Relaxed structures: Pt(001) on In2O3(0001) (corundum structure)

The metal film is strained to fit the substrate, and the learned potential PET-MAD placed it. DFT then relaxed the substrate's upper half and the film's two nearest planes, with the rest of the film rigid.

The strained film alone (40 Pt atoms), relaxed in r2SCAN+rVV10:
40
Lattice="5.4973 0 0 2.7486 14.2823 0 0 0 26.8919" pbc="T T F"
Pt 3.903 11.956 14.942
Pt 6.658 11.981 14.946
Pt 1.104 2.236 15.249
Pt 3.876 7.396 15.236
Pt 6.577 7.401 15.243
Pt 2.491 9.703 15.231
Pt 5.245 14.224 15.233
Pt 3.905 2.232 15.253
Pt 2.494 4.829 15.615
Pt 5.243 4.827 15.569
Pt 1.076 0.442 17.385
Pt 3.915 0.445 17.383
Pt 3.91 9.197 17.38
Pt 6.566 9.196 17.374
Pt 3.865 11.959 17.432
Pt 6.613 11.954 17.43
Pt 1.116 3.384 17.514
Pt 3.868 3.388 17.514
Pt 3.873 6.27 17.514
Pt 6.616 6.262 17.52
Pt 2.49 1.966 19.375
Pt 5.239 1.966 19.375
Pt 2.49 4.823 19.375
Pt 5.239 4.823 19.375
Pt 2.49 7.679 19.375
Pt 5.239 7.679 19.375
Pt 2.49 10.536 19.375
Pt 5.239 10.536 19.375
Pt 5.239 13.392 19.375
Pt 7.988 13.392 19.375
Pt 1.116 0.538 21.338
Pt 3.865 0.538 21.338
Pt 1.116 3.395 21.338
Pt 3.865 3.395 21.338
Pt 3.865 6.251 21.338
Pt 6.613 6.251 21.338
Pt 3.865 9.108 21.338
Pt 6.613 9.108 21.338
Pt 3.865 11.964 21.338
Pt 6.613 11.964 21.338

The substrate's slab alone (24 In and 36 O atoms), relaxed in r2SCAN+rVV10:
60
Lattice="5.4973 0 0 2.7486 14.2823 0 0 0 26.8919" pbc="T T F"
In 2.747 1.589 5.5
In 5.496 6.35 5.5
In 2.747 11.11 5.5
O 0.769 1.693 5.641
O 3.828 3.248 5.644
O 0.897 4.583 5.643
O 3.518 6.454 5.641
O 6.577 8.009 5.644
O 3.646 9.344 5.643
O 6.266 11.215 5.641
O 3.828 12.77 5.644
O 6.395 14.105 5.643
In 5.497 0.001 6.588
In 2.748 4.762 6.588
In 5.497 9.523 6.588
In 5.497 3.174 7.047
In 2.749 7.935 7.047
In 5.497 12.696 7.047
O 1.664 0.003 8.082
O 4.664 1.441 8.082
O 1.918 3.316 8.079
O 4.413 4.764 8.082
O 1.915 6.201 8.082
O 4.667 8.077 8.079
O 7.161 9.524 8.082
O 4.664 10.962 8.082
O 7.415 12.838 8.079
In 2.749 1.587 8.978
In 5.497 6.348 8.978
In 2.749 11.109 8.978
In -0.001 -0.001 9.599
In 2.748 4.76 9.599
In 5.497 9.521 9.599
O 3.593 0.143 10.532
O 1.077 1.575 10.532
O 3.573 3.038 10.533
O 6.341 4.904 10.532
O 3.825 6.336 10.532
O 6.322 7.799 10.533
O 3.593 9.665 10.532
O 6.574 11.097 10.532
O 3.573 12.56 10.533
In 5.496 3.172 11.558
In 2.747 7.932 11.558
In 5.496 12.693 11.558
In 2.747 1.584 12.024
In 5.495 6.345 12.024
In 2.747 11.106 12.024
O 4.599 1.765 12.953
O 1.664 3.098 12.954
O 4.726 4.651 12.953
O 1.85 6.526 12.953
O 4.412 7.858 12.954
O 1.977 9.412 12.953
O 4.599 11.287 12.953
O 7.161 12.619 12.954
O 4.726 14.172 12.953
In 2.747 4.758 13.069
In 5.495 9.519 13.069
In 8.244 14.28 13.069

The strained film alone (40 Pt atoms), relaxed in r2SCAN+rVV10:
40
Lattice="5.4973 0 0 2.7486 14.2823 0 0 0 26.8919" pbc="T T F"
Pt 1.339 2.097 15.43
Pt 4.088 2.097 15.43
Pt 1.339 4.953 15.43
Pt 4.088 4.953 15.43
Pt 4.088 7.81 15.43
Pt 6.837 7.81 15.43
Pt 4.088 10.666 15.43
Pt 6.837 10.666 15.43
Pt 4.088 13.523 15.43
Pt 6.837 13.523 15.43
Pt 2.715 0.671 17.31
Pt 5.464 0.671 17.31
Pt 2.715 3.527 17.31
Pt 5.464 3.527 17.31
Pt 2.715 6.384 17.31
Pt 5.464 6.384 17.31
Pt 2.715 9.24 17.31
Pt 5.464 9.24 17.31
Pt 2.715 12.097 17.31
Pt 5.464 12.097 17.31
Pt 1.343 2.102 19.211
Pt 4.091 2.102 19.211
Pt 1.343 4.959 19.211
Pt 4.091 4.959 19.211
Pt 4.091 7.815 19.211
Pt 6.84 7.815 19.211
Pt 4.091 10.672 19.211
Pt 6.84 10.672 19.211
Pt 4.091 13.528 19.211
Pt 6.84 13.528 19.211
Pt 2.717 0.674 21.174
Pt 5.465 0.674 21.174
Pt 2.717 3.53 21.174
Pt 5.465 3.53 21.174
Pt 2.717 6.387 21.174
Pt 5.465 6.387 21.174
Pt 2.717 9.243 21.174
Pt 5.465 9.243 21.174
Pt 2.717 12.1 21.174
Pt 5.466 12.1 21.174
